Relaxed crystal structures

ReMnIr2 (Pmm2), relaxed in r2SCAN:
{"group": "Pmm2", "cell": {"a": 4.315, "b": 2.733, "c": 4.739}, "sites": [["Mn", "1a", 0, 0, 0], ["Ir", "1b", 0, 0.5, 0.4936], ["Re", "1c", 0.5, 0, 0.656], ["Ir", "1d", 0.5, 0.5, 0.1454]]}

ReMn2Os5 (Amm2), relaxed in r2SCAN:
{"group": "Amm2", "cell": {"a": 4.301, "b": 5.433, "c": 9.347}, "sites": [["Mn", "2a", 0, 0, 0], ["Re", "2a", 0, 0, 0.501], ["Os", "4d", 0, 0.2478, 0.255], ["Mn", "2b", 0.5, 0, 0.3302], ["Os", "2b", 0.5, 0, 0.8371], ["Os", "4e", 0.5, 0.2532, 0.583]]}

ReMn2Ir3 (P4/mmm), relaxed in r2SCAN:
{"group": "P4/mmm", "cell": {"a": 2.75, "c": 11.108}, "sites": [["Re", "1a", 0, 0, 0], ["Ir", "2h", 0.5, 0.5, 0.1663], ["Mn", "2g", 0, 0, 0.338], ["Ir", "1d", 0.5, 0.5, 0.5]]}

ReMn2Rh3 (P4/mmm), relaxed in r2SCAN:
{"group": "P4/mmm", "cell": {"a": 2.747, "c": 11.049}, "sites": [["Re", "1a", 0, 0, 0], ["Rh", "2h", 0.5, 0.5, 0.1648], ["Mn", "2g", 0, 0, 0.3382], ["Rh", "1d", 0.5, 0.5, 0.5]]}

ReMnRh3 (I4mm), relaxed in r2SCAN:
{"group": "I4mm", "cell": {"a": 2.721, "c": 18.749}, "sites": [["Re", "2a", 0, 0, 0], ["Rh", "2a", 0, 0, 0.598], ["Mn", "2a", 0, 0, 0.2007], ["Rh", "2a", 0, 0, 0.7952], ["Rh", "2a", 0, 0, 0.4007]]}

ReMn2Ir3 (P4/mmm), relaxed in r2SCAN:
{"group": "P4/mmm", "cell": {"a": 3.862, "c": 11.172}, "sites": [["Mn", "1a", 0, 0, 0], ["Mn", "1c", 0.5, 0.5, 0], ["Ir", "4i", 0, 0.5, 0.1675], ["Re", "2g", 0, 0, 0.3289], ["Mn", "2h", 0.5, 0.5, 0.334], ["Ir", "2e", 0, 0.5, 0.5]]}

Rh2P (Fm-3m), relaxed in r2SCAN:
{"group": "Fm-3m", "cell": {"a": 5.507}, "sites": [["P", "4a", 0, 0, 0], ["Rh", "8c", 0.25, 0.25, 0.25]]}

ReMn2Ni3 (P4/mmm), relaxed in PBE:
{"group": "P4/mmm", "cell": {"a": 2.579, "c": 10.962}, "sites": [["Re", "1a", 0, 0, 0], ["Ni", "2h", 0.5, 0.5, 0.1738], ["Mn", "2g", 0, 0, 0.338], ["Ni", "1d", 0.5, 0.5, 0.5]]}

ReMnRh2 (P4/mmm), relaxed in r2SCAN:
{"group": "P4/mmm", "cell": {"a": 2.743, "c": 7.455}, "sites": [["Re", "1a", 0, 0, 0], ["Rh", "2h", 0.5, 0.5, 0.2455], ["Mn", "1b", 0, 0, 0.5]]}

ReMn3Os2 (P4/mmm), relaxed in r2SCAN:
{"group": "P4/mmm", "cell": {"a": 3.005, "c": 8.973}, "sites": [["Re", "1a", 0, 0, 0], ["Mn", "2h", 0.5, 0.5, 0.1667], ["Os", "2g", 0, 0, 0.3352], ["Mn", "1d", 0.5, 0.5, 0.5]]}

ReMn5Os4 (Cmmm), relaxed in r2SCAN:
{"group": "Cmmm", "cell": {"a": 4.238, "b": 21.198, "c": 3.003}, "sites": [["Re", "2a", 0, 0, 0], ["Os", "4i", 0, 0.2006, 0], ["Os", "4i", 0, 0.3999, 0], ["Mn", "2c", 0.5, 0, 0.5], ["Mn", "4j", 0, 0.1001, 0.5], ["Mn", "4j", 0, 0.3003, 0.5]]}
